Relaxed structures from a DFT study of interstitial F in amorphous In-Ga-Zn oxide (In:Ga:Zn = 1:4:1)

They can include metastable forms and reference structures, such as a clean host or a free molecule. Learned potentials proposed many of the starting structures, and made any amorphous part.

A periodic cell (FGa48In12O102Zn12, charge -1), relaxed in r2SCAN:
175
Lattice="12.8583 0 0 0 12.8583 0 0 0 12.8583" pbc="T T T"
O 0.749 7.411 0.049
O 2.616 10.932 0.042
Ga 11.873 8.13 0.144
Ga 6.145 10.146 0.149
Ga 9.685 2.389 0.273
In 1.701 12.826 0.267
Ga 6.501 6.696 0.356
Ga 3.402 5.146 0.567
O 7.439 11.46 0.637
O 5.987 1.191 0.705
O 8.156 5.832 0.72
O 11.019 6.427 0.668
Zn 11.65 12.37 0.821
O 11.184 1.54 0.896
O 6.719 8.498 0.915
O 4.12 3.442 0.999
O 1.476 2.074 1.206
Ga 5.024 12.437 1.264
Zn 7.043 4.282 1.503
Ga 9.006 11.357 1.624
O 3.42 0.403 1.748
O 8.596 2.82 1.722
O 5.106 10.594 1.668
O 2.058 8.851 1.773
O 0.489 12.156 1.837
Ga 3.114 2.277 2.012
In 12.536 2.705 1.99
O 5.921 5.952 1.981
O 11.79 8.739 1.997
O 2.977 5.766 2.321
Zn 7.051 1.498 2.373
Ga 11.305 5.954 2.401
Zn 3.605 9.709 2.366
O 10.586 11.924 2.504
O 11.053 4.141 2.596
O 8.851 9.69 2.569
Ga 0.615 8.182 2.655
O 0.191 6.37 2.877
In 6.87 8.744 2.976
O 8.241 12.775 3.002
O 6.434 3.169 3.065
Ga 4.575 6.452 3.087
O 5.651 0.016 3.19
Ga 9.411 3.486 3.214
Ga 10.357 8.828 3.174
O 10.087 6.977 3.385
O 4.676 8.284 3.48
Ga 0.341 12.831 3.476
O 11.929 1.318 3.597
O 0.969 3.67 3.573
Ga 1.614 5.393 3.594
Ga 10.04 0.412 3.669
O 3.685 2.464 3.794
In 3.753 0.07 4.033
O 3.402 10.745 4.128
Ga 6.974 11.951 4.102
Ga 5.184 3.545 4.27
O 0.839 8.776 4.324
O 1.809 0.594 4.366
O 9.621 2.092 4.426
O 8.547 4.561 4.368
O 6.348 10.242 4.402
O 4.679 5.295 4.513
Ga 8.759 6.33 4.526
O 7.313 7.46 4.545
Zn 1.586 10.461 4.747
Zn 1.792 2.506 4.863
O 10.815 9.271 4.944
O 12.84 11.648 4.873
Ga 4.671 9.59 5.062
Zn 11.651 2.486 5.173
O 2.121 6.215 5.167
O 9.98 12.303 5.303
Ga 11.224 10.963 5.435
O 4.542 0.559 5.948
O 11.028 4.101 5.937
O 7.253 12.476 5.876
Zn 9.202 3.35 6.079
O 5.432 3.22 6.155
In 1.074 7.836 6.159
In 3.911 6.102 6.317
O 9.247 6.747 6.254
O 4.402 8.208 6.336
O 12.009 7.083 6.367
O 12.687 1.618 6.489
Ga 10.441 8.122 6.497
F 8.732 9.273 6.497
O 2.358 2.686 6.646
O 1.594 9.926 6.614
O 4.557 10.759 6.655
Ga 4.035 2.092 6.806
In 7.372 7.646 6.815
Ga 5.651 12.232 6.801
Ga 8.897 12.732 6.784
In 0.38 12.6 6.992
Ga 11.704 5.363 7.057
O 5.915 6.074 7.064
O 11.721 11.195 7.218
Ga 6.39 4.297 7.344
O 8.19 4.327 7.345
O 9.287 1.56 7.378
O 0.524 4.851 7.627
Ga 2.877 10.774 7.571
O 2.278 12.483 7.733
O 2.073 7.282 7.89
In 0.609 2.784 8.08
O 3.586 4.917 8.056
Ga 4.727 8.659 8.147
O 6.484 9.173 8.097
O 9.06 11.464 8.117
O 10.599 8.715 8.269
O 10.671 5.843 8.504
Ga 10.615 10.528 8.523
O 6.303 12.444 8.486
O 4.399 1.96 8.6
Ga 1.91 5.492 8.668
O 7.786 6.681 8.824
Ga 9.005 5.184 8.898
O 3.341 9.618 8.933
Ga 9.976 2.176 8.977
O 11.532 3.119 8.983
O 0.476 0.846 9.158
O 5.934 4.131 9.22
In 7.412 10.709 9.226
Ga 4.009 3.623 9.404
Zn 5.933 6.067 9.375
O 4.567 7.363 9.479
Ga 5.264 0.655 9.607
O 2.003 3.58 9.576
Ga 1.974 8.251 9.602
Ga 2.099 0.033 9.72
O 8.877 3.48 9.754
In 11.396 7.397 9.825
O 3.907 12.335 9.792
O 0.217 8.8 9.854
O 11.06 10.957 10.237
O 1.563 11.191 10.222
O 10.566 0.932 10.298
O 2.008 6.43 10.267
Ga 8.063 7.523 10.491
O 8.354 9.301 10.47
Zn 7.251 3.294 10.7
Ga 12.399 1.092 10.793
Zn 11.569 3.974 10.771
O 9.312 6.188 10.788
O 7.916 12.057 10.761
O 6.162 1.513 10.939
O 12.23 5.767 10.88
Ga 12.812 10.582 10.853
In 3.691 10.759 11.12
O 3.926 3.282 11.238
O 6.515 6.933 11.327
Ga 4.557 7.754 11.312
Ga 9.573 12.645 11.342
O 2.265 1.072 11.369
Ga 1.941 2.975 11.415
O 2.81 8.693 11.361
O 0.055 2.71 11.484
O 5.362 9.456 11.453
O 10.694 8.285 11.63
Zn 9.824 9.94 11.554
Ga 0.953 6.036 11.725
O 12.675 12.524 11.925
Ga 6.948 0.128 12.16
O 10.215 3.895 12.253
O 5.296 11.943 12.261
O 8.651 1.08 12.359
O 6.618 3.815 12.435
Ga 5.221 2.65 12.459
O 1.851 4.62 12.528
Ga 9.641 5.63 12.535
O 12.821 9.829 12.541
O 4.407 6.51 12.692
Ga 1.707 9.22 12.844
O 10.034 11.447 12.763

A periodic cell (FGa48In12O102Zn12, charge -1), relaxed in HSE06:
175
Lattice="12.8583 0 0 0 12.8583 0 0 0 12.8583" pbc="T T T"
O 0.75 7.405 0.042
O 2.601 10.944 0.028
Ga 11.879 8.12 0.136
Ga 6.134 10.153 0.168
Ga 9.681 2.403 0.281
In 1.682 12.827 0.269
Ga 6.501 6.715 0.362
Ga 3.406 5.147 0.567
O 7.438 11.459 0.64
O 5.979 1.189 0.702
O 8.146 5.841 0.711
O 11.005 6.433 0.669
Zn 11.641 12.399 0.822
O 11.179 1.571 0.914
O 6.708 8.509 0.946
O 4.106 3.434 0.985
O 1.463 2.076 1.231
Ga 5.009 12.445 1.257
Zn 7.035 4.284 1.492
Ga 9.004 11.355 1.619
O 3.413 0.407 1.745
O 8.597 2.836 1.728
O 5.083 10.611 1.664
O 2.058 8.854 1.764
O 0.48 12.171 1.843
Ga 3.109 2.273 2.009
In 12.536 2.702 2.021
O 5.908 5.949 1.966
O 11.793 8.732 1.991
O 2.984 5.764 2.321
Zn 7.04 1.505 2.372
Ga 11.312 5.961 2.396
Zn 3.608 9.697 2.386
O 10.566 11.946 2.493
O 11.062 4.15 2.594
Ga 0.618 8.182 2.644
O 8.862 9.69 2.568
O 0.199 6.372 2.863
In 6.885 8.751 2.994
O 8.228 12.78 3.016
O 6.435 3.176 3.072
Ga 4.58 6.452 3.085
O 5.637 0.018 3.196
Ga 9.425 3.491 3.211
Ga 10.367 8.83 3.173
O 10.1 6.983 3.388
O 4.687 8.281 3.485
Ga 0.343 12.837 3.482
O 11.931 1.316 3.61
O 0.972 3.681 3.584
Ga 1.617 5.398 3.59
Ga 10.025 0.413 3.673
O 3.689 2.475 3.784
In 3.751 0.061 4.034
O 3.399 10.741 4.14
Ga 6.962 11.963 4.108
O 1.822 0.602 4.343
Ga 5.182 3.551 4.269
O 0.843 8.757 4.316
O 9.627 2.097 4.419
O 8.57 4.573 4.361
O 6.341 10.25 4.393
O 4.684 5.301 4.514
Ga 8.771 6.339 4.524
O 7.328 7.466 4.544
Zn 1.575 10.444 4.754
Zn 1.82 2.51 4.854
O 10.817 9.283 4.945
O 12.85 11.655 4.879
Ga 4.673 9.59 5.066
Zn 11.634 2.463 5.202
O 2.133 6.212 5.164
O 9.983 12.305 5.305
Ga 11.234 10.973 5.434
O 4.541 0.551 5.947
O 7.248 12.469 5.885
O 11.029 4.094 5.957
Zn 9.194 3.38 6.071
In 1.076 7.817 6.148
O 5.427 3.226 6.153
In 3.92 6.111 6.312
O 9.249 6.757 6.251
O 4.409 8.209 6.34
O 12.015 7.073 6.366
O 12.682 1.612 6.517
Ga 10.454 8.119 6.493
F 8.733 9.263 6.501
O 1.601 9.886 6.609
O 2.358 2.662 6.65
O 4.552 10.755 6.657
Ga 4.04 2.088 6.801
In 7.382 7.64 6.825
Ga 5.644 12.225 6.805
Ga 8.897 12.732 6.784
In 0.367 12.611 7.027
Ga 11.707 5.359 7.065
O 5.919 6.083 7.06
O 11.724 11.203 7.214
Ga 6.379 4.305 7.346
O 8.176 4.329 7.35
O 9.287 1.551 7.389
O 0.521 4.842 7.638
Ga 2.866 10.75 7.563
O 2.255 12.446 7.744
O 2.073 7.272 7.878
O 3.591 4.913 8.039
In 0.609 2.784 8.088
Ga 4.736 8.66 8.148
O 6.491 9.171 8.1
O 9.065 11.458 8.111
O 10.622 8.715 8.257
O 10.668 5.847 8.506
Ga 10.621 10.524 8.513
O 6.281 12.416 8.495
O 4.422 1.955 8.589
Ga 1.921 5.489 8.653
O 7.786 6.677 8.83
Ga 9.004 5.183 8.897
O 3.342 9.607 8.926
Ga 9.979 2.175 8.979
O 11.535 3.111 8.991
O 0.481 0.846 9.163
O 5.925 4.14 9.215
In 7.428 10.712 9.22
Ga 4.011 3.612 9.392
Zn 5.936 6.074 9.385
O 4.574 7.373 9.486
Ga 5.255 0.645 9.608
O 2.016 3.573 9.562
Ga 1.986 8.24 9.591
Ga 2.086 0.018 9.738
O 8.872 3.479 9.743
In 11.4 7.394 9.823
O 0.227 8.777 9.841
O 3.892 12.339 9.815
O 11.085 10.939 10.218
O 1.556 11.179 10.227
O 10.565 0.93 10.305
O 2.011 6.425 10.251
Ga 8.063 7.527 10.491
O 8.358 9.303 10.457
Zn 7.241 3.277 10.688
Ga 12.4 1.094 10.798
Zn 11.575 3.98 10.779
O 9.309 6.197 10.792
Ga 12.819 10.53 10.827
O 7.919 12.058 10.762
O 6.16 1.499 10.935
O 12.238 5.775 10.877
In 3.688 10.761 11.132
O 3.929 3.253 11.221
O 6.519 6.956 11.336
Ga 4.551 7.761 11.317
O 2.247 1.068 11.378
Ga 1.946 2.972 11.401
O 2.805 8.694 11.356
Ga 9.56 12.666 11.357
O 0.064 2.715 11.467
O 5.342 9.46 11.485
Zn 9.839 9.947 11.532
O 10.71 8.29 11.617
Ga 0.964 6.038 11.713
O 12.673 12.545 11.941
Ga 6.943 0.124 12.161
O 10.201 3.901 12.249
O 5.299 11.944 12.265
O 8.643 1.092 12.368
O 6.614 3.802 12.427
Ga 5.217 2.647 12.455
O 1.87 4.626 12.505
Ga 9.632 5.634 12.534
O 12.826 9.815 12.526
O 4.407 6.509 12.683
Ga 1.708 9.225 12.84
O 10.026 11.455 12.753
